Relaxed structures from a DFT study of interstitial H in amorphous In-Ga-Zn oxide (In:Ga:Zn = 2:1:1)

They can include metastable forms and reference structures, such as a clean host or a free molecule. Learned potentials proposed many of the starting structures, and made any amorphous part.

A periodic cell (Ga18HIn36O99Zn18, charge -1), relaxed in HSE06:
172
Lattice="13.0015 0 0 0 13.0015 0 0 0 13.0015" pbc="T T T"
O 12.147 6.368 0.032
O 0.475 0.551 0.124
O 3.18 1.689 0.058
Zn 7.292 2.846 0.161
In 2.677 3.653 0.198
O 0.713 4.221 0.312
Ga 2.144 12.695 0.435
In 9.569 12.657 0.384
O 7.798 6.278 0.504
O 6.573 0.983 0.579
In 1.171 6.423 0.595
O 11.263 11.443 0.55
Ga 7.825 8.125 0.72
In 3.838 8.611 0.713
O 9.596 8.696 0.676
O 4.44 10.607 0.77
O 5.756 3.965 0.889
O 3.217 5.528 0.91
Ga 9.231 5.221 0.987
O 5.397 7.363 1.048
O 1.873 8.35 1.136
Zn 4.71 1.433 1.153
O 11.382 3.574 1.29
Ga 10.017 2.424 1.422
O 1.084 11.332 1.353
O 8.523 3.584 1.654
O 12.137 8.728 1.669
Ga 0.78 9.584 1.895
In 12.471 12.753 1.874
O 3.224 0.009 1.951
O 10.524 0.74 2.012
O 8.882 11.445 1.976
In 10.461 9.969 2.092
O 2.388 3.254 2.321
In 0.151 3.655 2.407
O 10.103 5.943 2.431
O 7.263 8.786 2.389
Zn 6.805 0.659 2.57
O 1.15 5.746 2.68
Zn 7.266 10.66 2.706
In 4.148 11.254 2.723
Ga 2.933 5.043 2.791
O 5.412 2.053 2.887
In 6.254 4.028 2.933
Zn 11.362 7.361 2.915
O 0.277 1.414 2.992
Zn 2.301 1.415 2.975
In 5.632 7.576 3.144
O 4.121 9.058 3.095
O 6.013 11.978 3.225
O 4.694 5.584 3.432
O 11.587 11.387 3.393
O 7.48 5.526 3.72
O 0.948 9.666 3.733
O 8.236 1.018 3.757
O 10.042 8.741 3.785
In 9.647 12.395 3.762
Ga 9.315 5.288 3.947
O 9.908 3.616 4.421
O 12.914 3.989 4.5
O 12.074 6.966 4.646
O 8.201 11.072 4.629
O 2.577 4.506 4.697
Zn 8.328 9.091 4.656
O 3.435 11.227 4.663
O 3.028 1.17 4.774
Zn 4.973 1.724 4.771
In 0.88 6.015 4.826
In 2.732 9.215 4.834
Ga 12.82 10.712 4.755
O 10.635 0.742 4.944
Ga 9.232 1.992 4.934
In 12.653 1.239 5.099
O 5.951 3.522 5.07
O 2.636 7.183 5.124
O 6.586 7.971 5.059
O 0.643 12.375 5.097
Zn 6.641 11.885 5.434
In 4.427 4.924 5.515
Ga 2.466 12.51 5.489
O 9.453 6.211 5.576
Zn 7.456 6.3 5.581
Zn 11.409 4.027 5.666
In 1.874 2.835 5.821
In 10.758 8.048 5.82
O 5.668 0.402 5.977
O 11.805 9.915 6.069
O 8.902 8.807 6.538
O 1.51 10.163 6.47
O 8.59 2.176 6.621
O 11.549 2.244 6.745
O 3.788 3.217 6.719
Zn 7.031 3.345 6.685
O 3.889 9.002 6.717
H 10.76 1.693 6.755
O 0.961 6.23 6.938
In 5.894 8.705 6.9
O 4.799 6.222 7.06
O 6.707 10.628 7.118
O 7.436 5.245 7.236
In 2.839 7.061 7.287
O 11.3 4.782 7.421
O 2.875 12.626 7.352
In 4.971 0.769 7.845
In 8.975 10.382 7.779
In 12.919 10.36 7.845
In 9.411 5.619 7.892
O 10.707 7.311 8.001
In 2.988 10.485 7.954
O 9.458 12.329 8.039
O 12.642 12.495 8.059
O 6.453 2.318 8.243
In 1.293 0.762 8.376
In 8.279 1.034 8.377
O 0.598 2.712 8.383
In 12.611 6.158 8.415
Ga 3.76 3.583 8.499
In 11.537 3.148 8.819
O 2.58 4.956 8.769
O 6.149 8.017 8.832
O 10.976 10.267 8.827
O 3.47 1.755 8.93
In 6.133 5.972 8.855
O 6.481 12.778 8.923
Ga 6.309 10.965 9.035
Ga 11.06 12.614 9.016
O 10.406 1.385 9.168
O 12.897 8.084 9.201
O 4.596 10.391 9.217
O 2.979 7.709 9.271
O 1.444 10.395 9.335
O 9.619 4.076 9.437
O 5.216 4.224 9.435
Ga 11.111 8.521 9.415
O 7.866 10.043 9.58
Zn 1.251 3.782 9.844
O 8.106 6.262 9.757
O 12.563 4.793 10.036
Ga 6.398 2.886 10.104
Zn 4.645 8.502 10.073
O 1.311 1.008 10.444
O 7.944 1.698 10.375
Zn 8.093 8.116 10.388
In 3.159 5.866 10.564
In 1.457 8.699 10.598
Ga 8.731 4.873 10.832
O 10.092 8.113 10.828
O 11.678 12.602 10.842
In 3.294 1.384 11.022
Zn 9.827 1.927 10.996
O 5.084 6.475 11.024
O 5.343 1.696 11.057
O 2.753 3.727 11.107
O 11.764 2.496 11.294
O 5.905 11.399 11.288
In 6.793 0.272 11.515
Ga 12.805 0.987 11.464
O 7.176 4.048 11.459
O 1.732 6.866 11.614
O 3.584 9.23 11.624
Zn 7.666 10.44 11.617
O 12.758 9.347 11.751
O 8.507 12.094 11.783
Ga 4.261 10.943 11.933
Zn 12.139 11.073 11.853
O 3.064 12.322 11.873
O 7.226 8.688 12.073
In 11.952 4.426 12.216
O 9.866 4.894 12.268
In 11.269 8.119 12.582
O 9.277 1.709 12.85
In 5.825 5.724 12.82
